Relaxed point defects in Cu2Al3Ga3TeS9 (P1)

Each is one defect in a periodic cell, named by the atoms that it adds and removes. Nearby atoms may have rearranged, and its site needn't be the most stable one. Unless it was free, the lattice is the bulk crystal's, which may come from another functional.

Cu in place of one S atom (Al9Cu7Ga9S26Te3, charge +1), loosely relaxed in r2SCAN:
54
Lattice="0.1692 -8.6676 -4.9076 -0.0619 2.2214 -9.8316 11.8604 -0.0092 0.0013" pbc="T T T"
S 4.319 -5.391 -13.733
S 7.69 -6.501 -13.188
Ga 2.566 -4.399 -12.717
S 2.928 -2.094 -12.262
Ga 9.425 -6.422 -11.772
S 6.395 -3.213 -11.707
Al 1.046 -0.942 -11.432
S 9.97 -4.321 -11.19
S 1.902 -5.434 -10.804
Al 4.73 -2.109 -10.709
S 5.49 -6.487 -10.252
S 5.34 0.05 -10.325
Cu 8.155 -3.279 -10.227
S 8.896 -7.584 -9.722
S 8.673 -1.059 -9.723
Te 0.458 -2.417 -9.368
Cu 3.679 -5.416 -9.345
Cu 3.544 1.133 -9.349
S 4.252 -3.243 -8.847
Al 7.085 -6.499 -8.694
Al 6.948 0.038 -8.691
S 7.657 -4.385 -8.259
Ga 10.434 -1.086 -8.206
Ga 10.634 -7.664 -8.136
S 11.228 -5.456 -7.755
Ga 2.536 -2.243 -7.805
S 11.11 1.086 -7.774
S 3.165 -6.466 -7.301
S 2.99 0.043 -7.315
S 6.327 -1.151 -6.889
S 6.567 -7.675 -6.813
Ga 9.362 -4.307 -6.813
Al 1.288 -5.359 -6.464
Al 1.152 1.181 -6.469
S 9.98 -2.189 -6.261
S 1.874 -3.297 -5.901
Cu 8.232 -0.886 -5.786
Al 4.815 0.069 -5.787
Al 4.957 -6.442 -5.719
Cu 8.325 -7.58 -5.287
S 5.513 -4.285 -5.337
S 8.785 -5.347 -4.74
Te 0.547 -6.81 -4.447
Cu 3.65 -3.328 -4.449
Te 0.528 -0.288 -4.425
S 4.356 -1.163 -3.899
Al 6.995 -4.201 -3.647
Ga 10.575 -5.413 -3.237
S 11.048 -3.226 -2.852
Ga 2.595 -0.093 -2.829
Cu 6.306 -1.471 -2.531
Ga 8.761 -2.129 -2.142
S 9.788 -0.142 -1.43
S 1.841 -1.151 -0.978

Cu in place of one S atom (Al9Cu7Ga9S26Te3, charge -1), loosely relaxed in r2SCAN:
54
Lattice="0.1692 -8.6676 -4.9076 -0.0619 2.2214 -9.8316 11.8604 -0.0092 0.0013" pbc="T T T"
S 4.283 -5.484 -13.763
S 7.675 -6.455 -13.166
Ga 2.561 -4.508 -12.71
S 3.131 -2.264 -12.232
Ga 9.407 -6.306 -11.758
S 6.479 -3.248 -11.746
Al 1.236 -1.123 -11.66
S 10.049 -4.193 -11.234
S 1.852 -5.56 -10.784
Al 4.88 -2.148 -10.651
S 5.44 -6.485 -10.237
Cu 8.225 -3.215 -10.244
S 5.306 0.003 -10.233
S 8.842 -7.515 -9.74
S 8.685 -0.985 -9.74
Te 0.463 -2.38 -9.422
Cu 3.623 -5.465 -9.318
Cu 3.49 1.036 -9.324
S 4.247 -3.313 -8.827
Al 7.031 -6.454 -8.663
Al 6.922 0.063 -8.674
S 7.676 -4.337 -8.296
Ga 10.398 -1.09 -8.24
Ga 10.501 -7.554 -8.095
S 11.219 -5.39 -7.771
Ga 2.515 -2.285 -7.836
S 11.073 1.078 -7.719
S 3.069 -6.517 -7.296
S 2.927 -0.01 -7.286
S 6.501 -7.585 -6.796
Ga 9.323 -4.287 -6.777
S 6.345 -1.072 -6.822
Al 1.24 -5.395 -6.443
Al 1.083 1.045 -6.434
S 9.909 -2.149 -6.29
S 1.831 -3.326 -5.914
Al 4.888 -6.473 -5.738
Al 4.758 0.052 -5.735
S 5.406 -4.35 -5.366
Cu 8.216 -7.49 -5.259
Cu 8.079 -1.121 -5.306
S 8.887 -5.307 -4.714
Te 0.528 -6.835 -4.425
Cu 3.591 -3.328 -4.416
Te 0.338 -0.386 -4.282
S 4.129 -1.137 -3.931
Al 6.987 -4.255 -3.769
S 7.297 -2.081 -3.381
Cu 11.342 -2.761 -3.246
Ga 10.828 -5.049 -3.146
Ga 2.491 -0.141 -2.778
Ga 9.304 -2.107 -2.301
S 9.728 0.035 -1.368
S 1.804 -1.299 -0.972

Cu in place of one S atom (Al9Cu7Ga9S26Te3, charge -3), loosely relaxed in r2SCAN:
54
Lattice="0.1692 -8.6676 -4.9076 -0.0619 2.2214 -9.8316 11.8604 -0.0092 0.0013" pbc="T T T"
S 4.357 -5.347 -13.702
S 7.667 -6.534 -13.167
Ga 2.539 -4.414 -12.74
S 3.114 -2.179 -12.186
Ga 9.397 -6.37 -11.745
S 6.494 -3.227 -11.744
S 10.044 -4.304 -11.29
S 1.874 -5.497 -10.813
Al 4.875 -2.133 -10.678
S 5.428 -6.489 -10.278
Cu 8.268 -3.278 -10.271
S 5.367 -0.005 -10.202
S 8.823 -7.582 -9.716
S 8.724 -1.053 -9.697
Te 0.493 -2.317 -9.482
Cu 3.639 -5.411 -9.349
Cu 3.682 1.132 -9.189
S 4.261 -3.27 -8.824
Al 7.006 -6.507 -8.693
Al 6.966 -0.012 -8.652
S 7.644 -4.391 -8.344
Ga 10.436 -1.151 -8.2
Ga 10.517 -7.574 -8.09
S 11.193 -5.381 -7.78
Ga 2.481 -2.288 -7.845
S 11.078 1.032 -7.694
S 3.055 -6.449 -7.333
S 2.922 0.006 -7.278
S 6.366 -7.634 -6.862
Ga 9.255 -4.344 -6.781
S 6.344 -1.105 -6.791
Al 1.199 -5.401 -6.424
Al 1.082 1.096 -6.367
S 9.89 -2.225 -6.275
S 1.813 -3.326 -5.919
Al 4.861 -6.429 -5.752
Al 4.733 0.044 -5.76
S 5.365 -4.304 -5.372
Cu 8.047 -7.586 -5.31
Cu 8.086 -1.184 -5.279
S 8.688 -5.433 -4.836
Te 0.57 -6.938 -4.481
Cu 3.552 -3.297 -4.39
Te 0.345 -0.398 -4.29
S 4.114 -1.107 -3.945
Al 6.981 -4.259 -3.795
Ga 10.703 -5.052 -3.282
S 7.373 -2.125 -3.335
Cu 11.403 -2.855 -3.196
Ga 2.486 -0.084 -2.766
Ga 9.463 -2.113 -2.239
Al 1.315 -3.046 -1.823
S 9.677 0.111 -1.339
S 2.049 -1.144 -0.854

Cu in place of one S atom (Al9Cu7Ga9S26Te3, charge -2, atomic moments summing to 0.6 μB), loosely relaxed in r2SCAN:
54
Lattice="0.1692 -8.6676 -4.9076 -0.0619 2.2214 -9.8316 11.8604 -0.0092 0.0013" pbc="T T T"
S 4.324 -5.41 -13.728
S 7.669 -6.499 -13.166
Ga 2.548 -4.456 -12.732
S 3.121 -2.214 -12.213
Ga 9.399 -6.348 -11.752
S 6.481 -3.237 -11.746
S 10.047 -4.265 -11.255
S 1.869 -5.523 -10.803
Al 4.876 -2.134 -10.667
S 5.434 -6.486 -10.259
Cu 8.246 -3.254 -10.262
S 5.341 0.003 -10.218
S 8.829 -7.557 -9.729
S 8.711 -1.026 -9.714
Te 0.48 -2.346 -9.457
Cu 3.636 -5.429 -9.335
Cu 3.592 1.089 -9.253
S 4.253 -3.282 -8.824
Al 7.018 -6.483 -8.678
Al 6.948 0.021 -8.665
S 7.661 -4.368 -8.319
Ga 10.423 -1.128 -8.214
Ga 10.507 -7.566 -8.091
S 11.206 -5.386 -7.778
Ga 2.497 -2.273 -7.844
S 11.075 1.051 -7.706
S 3.063 -6.475 -7.316
S 2.925 0.008 -7.28
S 6.43 -7.61 -6.828
Ga 9.292 -4.319 -6.779
S 6.345 -1.09 -6.807
Al 1.217 -5.395 -6.434
Al 1.083 1.076 -6.4
S 9.904 -2.194 -6.275
S 1.82 -3.321 -5.925
Al 4.871 -6.448 -5.745
Al 4.746 0.048 -5.748
S 5.387 -4.325 -5.374
Cu 8.128 -7.537 -5.286
Cu 8.081 -1.164 -5.291
S 8.792 -5.375 -4.773
Te 0.547 -6.895 -4.457
Cu 3.569 -3.311 -4.409
Te 0.344 -0.379 -4.288
S 4.12 -1.121 -3.938
Al 6.983 -4.261 -3.785
S 7.324 -2.106 -3.355
Ga 10.769 -5.078 -3.202
Cu 11.369 -2.821 -3.207
Ga 2.491 -0.105 -2.771
Ga 9.371 -2.112 -2.281
Al 1.316 -3.179 -1.825
S 9.698 0.067 -1.354
S 1.931 -1.201 -0.903

Cu in place of one Te atom (Al9Cu7Ga9S27Te2, charge +1), loosely relaxed in r2SCAN:
54
Lattice="0.1692 -8.6676 -4.9076 -0.0619 2.2214 -9.8316 11.8604 -0.0092 0.0013" pbc="T T T"
S 4.126 -5.353 -13.809
S 7.664 -6.48 -13.231
Ga 2.289 -4.401 -12.922
S 2.906 -2.117 -12.252
Ga 9.345 -6.405 -11.752
S 6.401 -3.215 -11.727
Al 1.153 -0.927 -11.362
S 10.012 -4.305 -11.29
S 1.812 -5.38 -10.916
Al 4.739 -2.112 -10.679
Cu 8.217 -3.26 -10.324
S 5.265 0.037 -10.286
S 5.404 -6.449 -10.233
S 8.847 -7.544 -9.71
S 8.714 -1.012 -9.744
Cu 3.577 -5.383 -9.359
Te 0.458 -2.408 -9.337
Cu 3.506 1.124 -9.35
S 4.206 -3.26 -8.806
Al 7.019 -6.437 -8.673
Al 6.846 0.06 -8.691
S 7.722 -4.319 -8.353
Ga 10.616 -7.531 -8.188
Ga 10.466 -1.019 -8.23
S 11.122 1.253 -7.881
Ga 2.487 -2.323 -7.697
S 11.277 -5.406 -7.618
S 3.04 -6.448 -7.283
S 2.932 0.01 -7.302
S 6.525 -7.567 -6.797
Ga 9.362 -4.218 -6.827
S 6.364 -1.064 -6.81
Al 1.127 1.202 -6.502
S 9.951 -2.085 -6.311
Al 1.216 -5.513 -6.192
Al 4.92 -6.39 -5.764
S 1.806 -3.395 -5.768
Al 4.755 0.074 -5.744
Cu 8.308 -7.599 -5.343
S 5.476 -4.268 -5.327
Cu 8.127 -1.102 -5.34
S 8.857 -5.376 -4.822
Cu 0.263 -7.47 -4.645
Te 0.426 -0.246 -4.461
Cu 3.648 -3.262 -4.396
S 4.216 -1.099 -3.891
Al 7.042 -4.26 -3.715
Ga 10.743 -5.62 -3.431
S 7.693 -2.125 -3.327
S 11.255 -3.328 -2.896
Ga 2.516 -0.053 -2.877
Ga 9.433 -2.137 -1.907
S 10.05 0.073 -1.298
S 1.721 -1.021 -0.938

Cu in place of one Te atom (Al9Cu7Ga9S27Te2, charge -1), relaxed in r2SCAN:
54
Lattice="0.1692 -8.6676 -4.9076 -0.0619 2.2214 -9.8316 11.8604 -0.0092 0.0013" pbc="T T T"
S 4.44 -5.406 -13.817
S 7.698 -6.508 -13.215
Ga 2.522 -4.386 -13.234
S 2.926 -2.096 -12.26
Ga 9.376 -6.39 -11.723
S 6.341 -3.2 -11.723
Al 1.123 -0.957 -11.422
S 9.872 -4.294 -11.179
S 1.905 -5.332 -11.13
Al 4.704 -2.081 -10.691
S 5.434 -6.441 -10.265
S 5.283 0.038 -10.263
Cu 8.087 -3.237 -10.243
S 8.875 -7.556 -9.694
S 8.689 -1.039 -9.724
Cu 3.561 -5.381 -9.443
Te 0.442 -2.423 -9.354
Cu 3.5 1.147 -9.351
S 4.185 -3.257 -8.831
Al 7.05 -6.444 -8.703
Al 6.871 0.049 -8.688
S 7.689 -4.341 -8.266
Ga 10.445 -1.049 -8.206
Ga 10.622 -7.55 -8.125
S 11.095 1.189 -7.839
Ga 2.474 -2.315 -7.72
S 11.314 -5.466 -7.452
S 3.109 -6.444 -7.332
S 2.932 0.019 -7.327
S 6.557 -7.617 -6.874
S 6.365 -1.066 -6.806
Ga 9.35 -4.284 -6.748
Al 1.14 1.254 -6.541
S 9.927 -2.125 -6.293
Al 1.384 -5.53 -6.038
Al 4.982 -6.446 -5.821
S 1.786 -3.335 -5.79
Al 4.753 0.093 -5.773
S 5.386 -4.288 -5.357
Cu 8.289 -7.628 -5.344
Cu 8.12 -1.108 -5.313
S 8.692 -5.378 -4.787
Te 0.451 -0.178 -4.476
Cu 0.448 -6.951 -4.362
Cu 3.599 -3.235 -4.394
S 4.213 -1.071 -3.928
Al 6.944 -4.275 -3.747
Ga 10.617 -5.723 -3.414
S 7.615 -2.16 -3.335
S 11.161 -3.338 -2.858
Ga 2.517 -0.052 -2.872
Ga 9.377 -2.158 -1.934
S 9.969 -0.017 -1.331
S 1.764 -1.093 -0.981

Cu in place of one Te atom (Al9Cu7Ga9S27Te2, charge -3), loosely relaxed in r2SCAN:
54
Lattice="0.1692 -8.6676 -4.9076 -0.0619 2.2214 -9.8316 11.8604 -0.0092 0.0013" pbc="T T T"
S 4.48 -5.431 -13.781
S 7.751 -6.591 -13.282
S 11.835 -6.764 -13.179
Ga 2.589 -4.391 -13.074
S 2.905 -2.05 -12.195
Ga 9.686 -6.775 -12.056
S 6.296 -3.257 -11.673
Al 1.425 -7.152 -11.539
S 9.873 -4.531 -11.329
Al 1.055 -0.96 -11.338
S 2.117 -5.193 -10.891
Al 4.678 -2.086 -10.657
Cu 8.178 -3.414 -10.318
S 5.247 0.031 -10.279
S 5.456 -6.448 -10.243
S 8.645 -1.169 -9.726
Cu 3.463 1.171 -9.4
Cu 3.696 -5.365 -9.23
Te 0.252 -2.115 -9.147
Al 6.887 -0.008 -8.761
Al 7.08 -6.519 -8.709
S 4.171 -3.166 -8.738
S 7.673 -4.41 -8.281
Ga 10.569 -7.621 -8.159
Ga 2.377 -2.244 -7.726
Ga 10.067 -0.659 -7.713
S 11.256 -5.52 -7.492
S 2.975 0.097 -7.331
S 3.016 -6.443 -7.244
S 6.479 -7.65 -6.882
S 6.395 -1.059 -6.816
Ga 9.301 -4.392 -6.733
S 9.901 -2.35 -6.109
Al 1.205 -5.5 -5.92
Al 4.91 -6.487 -5.808
S 1.763 -3.326 -5.784
Al 4.775 0.105 -5.818
Cu 8.24 -7.735 -5.415
S 5.343 -4.337 -5.321
Cu 8.119 -1.184 -5.255
S 8.629 -5.514 -4.779
S 8.684 1.046 -4.766
Te 0.433 -0.069 -4.647
Cu 3.562 -3.247 -4.372
Cu 0.576 -6.972 -4.202
S 4.195 -1.065 -3.989
Al 6.912 -4.38 -3.718
Ga 10.618 -5.751 -3.483
S 7.548 -2.27 -3.296
Ga 2.481 -0.025 -2.984
S 11.129 -3.377 -2.839
Ga 9.314 -2.267 -1.888
S 9.925 -0.115 -1.387
S 1.778 -1.072 -1.102

Cu in place of one Te atom (Al9Cu7Ga9S27Te2, charge -2, atomic moments summing to 0.7 μB), loosely relaxed in r2SCAN:
54
Lattice="0.1692 -8.6676 -4.9076 -0.0619 2.2214 -9.8316 11.8604 -0.0092 0.0013" pbc="T T T"
S 4.319 -5.413 -13.794
S 7.728 -6.576 -13.278
S 11.853 -6.786 -13.195
Ga 2.528 -4.331 -12.926
S 2.911 -2.045 -12.202
Ga 9.667 -6.836 -12.07
S 6.319 -3.281 -11.678
S 9.92 -4.563 -11.321
Al 1.058 -0.957 -11.325
S 2.054 -5.195 -10.832
Al 4.71 -2.093 -10.658
Cu 8.219 -3.44 -10.331
S 5.25 0.035 -10.298
S 5.441 -6.447 -10.238
S 8.641 -1.171 -9.734
Cu 3.459 1.138 -9.409
Cu 3.699 -5.349 -9.222
Te 0.251 -2.126 -9.148
Al 6.874 0.002 -8.761
Al 7.066 -6.519 -8.701
S 4.181 -3.16 -8.741
S 7.684 -4.406 -8.294
Ga 10.568 -7.632 -8.176
Ga 10.068 -0.674 -7.753
Ga 2.388 -2.236 -7.728
S 11.247 -5.518 -7.509
S 2.978 0.096 -7.324
S 3.007 -6.444 -7.249
S 6.47 -7.635 -6.854
S 6.397 -1.062 -6.824
Ga 9.308 -4.374 -6.744
Al 1.25 1.497 -6.627
S 9.903 -2.33 -6.124
Al 1.199 -5.473 -6.001
Al 4.889 -6.466 -5.803
S 1.788 -3.323 -5.783
Al 4.783 0.098 -5.814
Cu 8.241 -7.731 -5.411
S 5.384 -4.335 -5.324
Cu 8.113 -1.182 -5.259
S 8.702 -5.523 -4.769
S 8.671 1.046 -4.769
Te 0.435 -0.095 -4.655
Cu 3.597 -3.252 -4.386
Cu 0.557 -6.995 -4.242
S 4.209 -1.069 -3.98
Al 6.945 -4.39 -3.713
Ga 10.627 -5.679 -3.385
S 7.557 -2.272 -3.302
Ga 2.482 -0.037 -2.999
S 11.142 -3.372 -2.85
Ga 9.303 -2.253 -1.884
S 9.931 -0.104 -1.386
S 1.773 -1.072 -1.112

Cu in place of one Te atom (Al9Cu7Ga9S27Te2, charge -4, atomic moments summing to 0.6 μB), loosely relaxed in r2SCAN:
54
Lattice="0.1692 -8.6676 -4.9076 -0.0619 2.2214 -9.8316 11.8604 -0.0092 0.0013" pbc="T T T"
S 4.435 -5.41 -13.738
S 7.774 -6.582 -13.271
S 11.837 -6.769 -13.191
Ga 2.464 -4.365 -13.031
S 2.92 -2.006 -12.159
Ga 9.704 -6.759 -12.027
S 6.299 -3.235 -11.662
Al 1.418 -7.155 -11.533
Al 1.079 -0.919 -11.325
S 9.855 -4.548 -11.246
S 2.114 -5.234 -10.807
Al 4.683 -2.054 -10.653
S 5.493 -6.461 -10.27
Cu 8.148 -3.406 -10.282
S 5.268 0.057 -10.264
S 8.652 -1.151 -9.723
Cu 3.471 1.186 -9.389
Cu 3.757 -5.366 -9.248
Te 0.252 -2.111 -9.157
Al 7.07 -6.528 -8.692
S 4.195 -3.155 -8.744
Al 6.904 0.008 -8.749
S 7.606 -4.406 -8.253
Ga 10.552 -7.601 -8.163
S 11.179 -5.456 -7.666
Ga 2.378 -2.279 -7.725
Ga 10.087 -0.637 -7.718
S 3.097 -6.453 -7.309
S 2.972 0.08 -7.334
S 6.476 -7.656 -6.858
S 6.393 -1.069 -6.825
Ga 9.276 -4.401 -6.741
Al 1.147 -5.619 -6.077
S 9.879 -2.352 -6.132
Al 4.894 -6.504 -5.772
S 1.764 -3.418 -5.835
Al 4.772 0.099 -5.832
Cu 8.249 -7.707 -5.401
S 5.345 -4.349 -5.303
Cu 8.107 -1.198 -5.251
S 8.67 -5.501 -4.753
S 8.66 1.021 -4.757
Te 0.419 -0.082 -4.635
Cu 3.536 -3.27 -4.386
Cu 0.569 -7 -4.325
S 4.188 -1.086 -4.017
Al 6.936 -4.391 -3.724
Ga 10.73 -5.786 -3.386
S 7.545 -2.271 -3.288
Ga 2.5 -0.009 -2.994
S 11.146 -3.344 -2.807
Ga 9.325 -2.242 -1.89
S 9.924 -0.09 -1.382
S 1.798 -1.038 -1.1

Cu in place of one Ga atom (Al9Cu7Ga8S27Te3, charge -2), loosely relaxed in r2SCAN:
54
Lattice="0.1692 -8.6676 -4.9076 -0.0619 2.2214 -9.8316 11.8604 -0.0092 0.0013" pbc="T T T"
S 4.311 -5.362 -13.747
S 7.7 -6.523 -13.205
Ga 2.527 -4.365 -12.791
S 2.974 -2.066 -12.237
Ga 9.373 -6.349 -11.7
S 6.406 -3.221 -11.726
Al 1.112 -0.921 -11.438
S 10.009 -4.337 -11.163
S 1.914 -5.426 -10.849
Al 4.797 -2.06 -10.712
S 5.462 -6.461 -10.274
Cu 8.185 -3.324 -10.255
S 5.321 0.062 -10.255
S 8.703 -1.077 -9.722
Cu 3.66 -5.4 -9.352
Te 0.468 -2.41 -9.387
Cu 3.532 1.153 -9.337
S 4.243 -3.229 -8.866
Al 7.024 -6.483 -8.665
Al 6.915 0.036 -8.684
S 7.618 -4.368 -8.273
Ga 10.557 -7.596 -8.151
Ga 10.438 -1.11 -8.18
Ga 2.526 -2.233 -7.817
S 11.061 1.082 -7.768
S 11.196 -5.418 -7.746
S 3.089 -6.436 -7.33
S 2.944 0.068 -7.335
S 6.456 -7.62 -6.822
Ga 9.275 -4.347 -6.754
S 6.357 -1.088 -6.817
Al 1.105 1.207 -6.499
Al 1.229 -5.371 -6.413
S 9.915 -2.205 -6.294
S 1.838 -3.282 -5.928
Al 4.898 -6.424 -5.761
Al 4.759 0.086 -5.783
Cu 8.226 -7.622 -5.341
S 5.41 -4.301 -5.333
Cu 8.115 -1.163 -5.32
S 8.812 -5.439 -4.781
S 8.645 1.06 -4.787
Te 0.511 -6.722 -4.406
Cu 3.591 -3.254 -4.432
Te 0.43 -0.233 -4.447
S 4.186 -1.083 -3.954
Al 7.052 -4.361 -3.787
S 7.618 -2.225 -3.346
Cu 10.495 -5.396 -3.213
S 11.191 -3.253 -2.871
Ga 2.504 -0.051 -2.869
Ga 9.397 -2.176 -1.958
S 9.863 -0.028 -1.366
S 1.832 -1.112 -0.982

Cu in place of one Ga atom (Al9Cu7Ga8S27Te3, charge -1, atomic moments summing to 0.8 μB), loosely relaxed in r2SCAN:
54
Lattice="0.1692 -8.6676 -4.9076 -0.0619 2.2214 -9.8316 11.8604 -0.0092 0.0013" pbc="T T T"
S 4.265 -5.353 -13.754
S 7.685 -6.512 -13.201
Ga 2.518 -4.351 -12.735
S 2.976 -2.059 -12.237
Ga 9.374 -6.424 -11.72
S 6.407 -3.224 -11.746
Al 1.114 -0.908 -11.42
S 10.045 -4.39 -11.149
S 1.891 -5.429 -10.816
Al 4.795 -2.057 -10.708
S 5.447 -6.455 -10.275
Cu 8.225 -3.339 -10.311
S 5.322 0.067 -10.267
S 8.711 -1.062 -9.732
Te 0.482 -2.399 -9.378
Cu 3.653 -5.403 -9.333
Cu 3.538 1.146 -9.342
S 4.252 -3.232 -8.865
Al 7.017 -6.498 -8.684
Al 6.901 0.039 -8.682
S 7.676 -4.378 -8.333
Ga 10.573 -7.609 -8.162
Ga 10.445 -1.112 -8.18
S 11.201 -5.421 -7.761
Ga 2.542 -2.235 -7.802
S 11.069 1.08 -7.774
S 3.059 -6.432 -7.311
S 2.948 0.064 -7.335
S 6.464 -7.598 -6.816
Ga 9.313 -4.334 -6.774
S 6.355 -1.09 -6.821
Al 1.114 1.198 -6.488
Al 1.21 -5.343 -6.407
S 9.919 -2.201 -6.292
S 1.843 -3.271 -5.906
Al 4.882 -6.414 -5.764
Al 4.758 0.083 -5.78
S 5.416 -4.29 -5.361
Cu 8.229 -7.623 -5.335
Cu 8.113 -1.165 -5.329
S 8.811 -5.434 -4.804
S 8.651 1.053 -4.793
Te 0.435 -0.255 -4.453
Te 0.48 -6.722 -4.367
Cu 3.611 -3.247 -4.429
S 4.196 -1.074 -3.939
Al 7.039 -4.341 -3.804
S 7.609 -2.214 -3.354
Cu 10.443 -5.426 -3.165
S 11.184 -3.264 -2.857
Ga 2.503 -0.051 -2.867
Ga 9.387 -2.155 -1.973
S 9.865 -0.023 -1.368
S 1.819 -1.092 -0.969

Cu in place of one Al atom (Al8Cu7Ga9S27Te3, charge -2), relaxed in r2SCAN:
54
Lattice="0.1692 -8.6676 -4.9076 -0.0619 2.2214 -9.8316 11.8604 -0.0092 0.0013" pbc="T T T"
S 4.311 -5.353 -13.756
S 7.678 -6.531 -13.192
Ga 2.635 -4.282 -12.69
S 2.991 -2.069 -12.226
Ga 9.39 -6.45 -11.752
S 6.405 -3.222 -11.721
Cu 1.132 -0.93 -11.429
S 9.966 -4.339 -11.223
S 1.894 -5.419 -10.832
Al 4.742 -2.06 -10.729
S 5.448 -6.456 -10.266
Cu 8.172 -3.28 -10.256
S 5.308 0.059 -10.254
S 8.702 -1.068 -9.695
Te 0.467 -2.393 -9.413
Cu 3.501 1.168 -9.37
Cu 3.654 -5.365 -9.341
S 4.244 -3.205 -8.845
Al 7.018 -6.491 -8.681
Al 6.881 0.013 -8.685
S 7.66 -4.378 -8.296
Ga 10.605 -7.641 -8.17
Ga 10.497 -1.158 -8.182
S 11.207 -5.438 -7.756
Ga 2.47 -2.24 -7.832
S 11.072 1.072 -7.754
S 3.092 -6.431 -7.33
S 2.951 0.07 -7.338
S 6.474 -7.608 -6.821
Ga 9.339 -4.31 -6.808
S 6.343 -1.081 -6.805
Al 1.268 -5.321 -6.46
Al 1.135 1.195 -6.478
S 9.897 -2.196 -6.262
S 1.869 -3.278 -5.884
Al 4.885 -6.419 -5.769
Al 4.729 0.082 -5.769
S 5.438 -4.296 -5.384
Cu 8.234 -7.679 -5.337
Cu 8.092 -1.146 -5.313
S 8.776 -5.46 -4.804
S 8.667 1.079 -4.804
Te 0.579 -6.759 -4.424
Cu 3.64 -3.274 -4.391
Te 0.468 -0.262 -4.437
S 4.185 -1.08 -3.94
Al 6.971 -4.333 -3.765
S 7.548 -2.21 -3.351
Ga 10.564 -5.387 -3.264
S 11.134 -3.256 -2.862
Ga 2.509 -0.12 -2.756
Ga 9.325 -2.211 -1.965
S 9.858 -0.066 -1.391
S 1.778 -1.088 -0.934

Cu in place of one Al atom (Al8Cu7Ga9S27Te3, charge -1, atomic moments summing to 0.8 μB), loosely relaxed in r2SCAN:
54
Lattice="0.1692 -8.6676 -4.9076 -0.0619 2.2214 -9.8316 11.8604 -0.0092 0.0013" pbc="T T T"
S 4.303 -5.345 -13.742
S 7.678 -6.525 -13.191
Ga 2.6 -4.311 -12.684
S 2.995 -2.081 -12.222
Ga 9.391 -6.455 -11.75
S 6.405 -3.223 -11.719
Cu 1.177 -0.936 -11.429
S 9.964 -4.341 -11.216
S 1.883 -5.422 -10.818
Al 4.759 -2.07 -10.707
S 5.445 -6.457 -10.265
Cu 8.171 -3.291 -10.25
S 5.317 0.064 -10.267
S 8.689 -1.068 -9.711
Te 0.474 -2.411 -9.417
Cu 3.536 1.17 -9.372
Cu 3.655 -5.367 -9.344
S 4.252 -3.213 -8.836
Al 7.014 -6.486 -8.677
Al 6.887 0.02 -8.672
S 7.643 -4.37 -8.285
Ga 10.588 -7.628 -8.174
Ga 10.486 -1.147 -8.208
S 11.205 -5.431 -7.763
Ga 2.482 -2.236 -7.838
S 11.075 1.072 -7.766
S 3.086 -6.42 -7.328
S 2.946 0.068 -7.328
S 6.477 -7.601 -6.809
Ga 9.338 -4.304 -6.819
S 6.344 -1.089 -6.8
Al 1.252 -5.318 -6.46
Al 1.122 1.194 -6.471
S 9.918 -2.191 -6.282
S 1.855 -3.269 -5.898
Al 4.88 -6.422 -5.768
Al 4.737 0.082 -5.764
S 5.41 -4.29 -5.36
Cu 8.244 -7.678 -5.335
Cu 8.11 -1.161 -5.328
S 8.771 -5.451 -4.809
S 8.658 1.078 -4.806
Te 0.565 -6.768 -4.425
Cu 3.617 -3.28 -4.379
Te 0.455 -0.27 -4.431
S 4.173 -1.081 -3.931
Al 6.975 -4.325 -3.757
S 7.559 -2.2 -3.357
Ga 10.542 -5.396 -3.259
S 11.137 -3.265 -2.86
Ga 2.494 -0.072 -2.799
Ga 9.329 -2.2 -1.963
S 9.872 -0.06 -1.386
S 1.856 -1.121 -0.955

Ga in place of one S atom (Al9Cu6Ga10S26Te3, charge +1), loosely relaxed in r2SCAN:
54
Lattice="0.1692 -8.6676 -4.9076 -0.0619 2.2214 -9.8316 11.8604 -0.0092 0.0013" pbc="T T T"
S 4.314 -5.422 -13.768
S 7.725 -6.518 -13.223
Ga 2.593 -4.379 -12.729
S 2.989 -2.084 -12.257
Ga 9.449 -6.414 -11.788
S 6.416 -3.301 -11.703
Al 1.099 -0.95 -11.42
S 9.987 -4.316 -11.184
S 1.921 -5.425 -10.825
Al 4.767 -2.175 -10.707
S 5.415 0.005 -10.37
S 5.495 -6.474 -10.274
Cu 8.17 -3.307 -10.201
S 8.906 -7.558 -9.715
S 8.763 -1.104 -9.629
Cu 3.685 -5.414 -9.355
Te 0.491 -2.424 -9.37
Cu 3.571 1.101 -9.403
S 4.272 -3.254 -8.825
Al 7.073 -6.496 -8.694
Al 7.005 0.01 -8.678
Ga 10.673 -7.57 -8.152
S 7.649 -4.379 -8.249
Ga 10.498 -1.115 -8.112
S 11.233 -5.366 -7.785
Ga 2.546 -2.244 -7.806
S 11.129 1.092 -7.801
S 3.077 -6.513 -7.371
S 3.006 0.052 -7.367
S 6.335 -1.141 -6.871
S 6.576 -7.712 -6.848
Ga 9.338 -4.31 -6.786
Al 1.271 -5.333 -6.477
Al 1.172 1.195 -6.502
S 9.98 -2.214 -6.187
S 1.848 -3.274 -5.907
Al 4.868 -6.578 -5.84
Cu 8.254 -0.865 -5.788
Al 4.793 0.087 -5.803
S 5.329 -4.429 -5.543
Cu 8.314 -7.56 -5.33
S 8.721 -5.314 -4.719
Cu 3.641 -3.308 -4.475
Te 0.47 -0.282 -4.485
Te 0.556 -6.713 -4.412
S 4.292 -1.144 -3.947
Al 6.697 -4.414 -3.817
Ga 10.524 -5.351 -3.212
Ga 2.519 -0.122 -2.907
S 11.086 -3.176 -2.804
Ga 6.691 -2.14 -2.718
Ga 9.094 -1.876 -1.833
S 10.041 0.138 -1.286
S 1.856 -1.145 -1.004
